Relaxed crystal structures

Rb3NiF7 (P4/mbm), relaxed in r2SCAN:
{"group": "P4/mbm", "cell": {"a": 7.923, "c": 5.845}, "sites": [["Rb", "2a", 0, 0, 0], ["Rb", "4h", 0.1891, 0.6891, 0.5], ["Ni", "2d", 0, 0.5, 0], ["F", "2b", 0, 0, 0.5], ["F", "4g", 0.1585, 0.6585, 0], ["F", "8k", 0.3888, 0.8888, 0.2168]]}

YNiF7 (P21), relaxed in r2SCAN:
{"group": "P2_1", "cell": {"a": 5.697, "b": 5.226, "c": 7.785, "beta": 100.69}, "sites": [["Y", "2a", 0.1675, 0.25, 0.1864], ["Ni", "2a", 0.3042, 0.236, 0.7196], ["F", "2a", 0.4814, 0.5189, 0.7308], ["F", "2a", 0.0384, 0.4162, 0.7134], ["F", "2a", 0.1376, 0.9478, 0.7088], ["F", "2a", 0.5612, 0.0537, 0.7088], ["F", "2a", 0.3708, 0.2149, 0.9515], ["F", "2a", 0.2498, 0.2493, 0.4883], ["F", "2a", 0.0803, 0.5947, 0.0298]]}

LaNiF7 (P21), relaxed in r2SCAN:
{"group": "P2_1", "cell": {"a": 6.124, "b": 5.216, "c": 8.084, "beta": 100.7}, "sites": [["La", "2a", 0.1724, 0.25, 0.1859], ["Ni", "2a", 0.3009, 0.2387, 0.7162], ["F", "2a", 0.4729, 0.5153, 0.7303], ["F", "2a", 0.0613, 0.4291, 0.716], ["F", "2a", 0.1338, 0.9599, 0.7042], ["F", "2a", 0.5359, 0.0485, 0.7065], ["F", "2a", 0.3566, 0.2139, 0.9395], ["F", "2a", 0.2508, 0.2574, 0.4939], ["F", "2a", 0.1, 0.6452, 0.0432]]}

AcNiF7 (P21), relaxed in r2SCAN:
{"group": "P2_1", "cell": {"a": 6.482, "b": 4.998, "c": 8.247, "beta": 101.49}, "sites": [["Ac", "2a", 0.1714, 0.25, 0.1852], ["Ni", "2a", 0.3002, 0.2593, 0.7138], ["F", "2a", 0.4637, 0.5432, 0.7174], ["F", "2a", 0.0729, 0.4608, 0.6901], ["F", "2a", 0.1371, 0.9752, 0.714], ["F", "2a", 0.5284, 0.0601, 0.7296], ["F", "2a", 0.3387, 0.2747, 0.9332], ["F", "2a", 0.2668, 0.2448, 0.4957], ["F", "2a", 0.1087, 0.7531, 0.0649]]}

LaNiF7 (P-1), relaxed in r2SCAN:
{"group": "P-1", "cell": {"a": 4.522, "b": 6.902, "c": 6.996, "alpha": 106.09, "beta": 101.9, "gamma": 89.99}, "sites": [["Ni", "2i", 0.1477, 0.3079, 0.2124], ["La", "2i", 0.3277, 0.1772, 0.7379], ["F", "2i", 0.0028, 0.5416, 0.3175], ["F", "2i", 0.0785, 0.7126, 0.0344], ["F", "2i", 0.1358, 0.8241, 0.7275], ["F", "2i", 0.2245, 0.9236, 0.4085], ["F", "2i", 0.3043, 0.0807, 0.0945], ["F", "2i", 0.3823, 0.3146, 0.4496], ["F", "2i", 0.429, 0.4368, 0.1386]]}
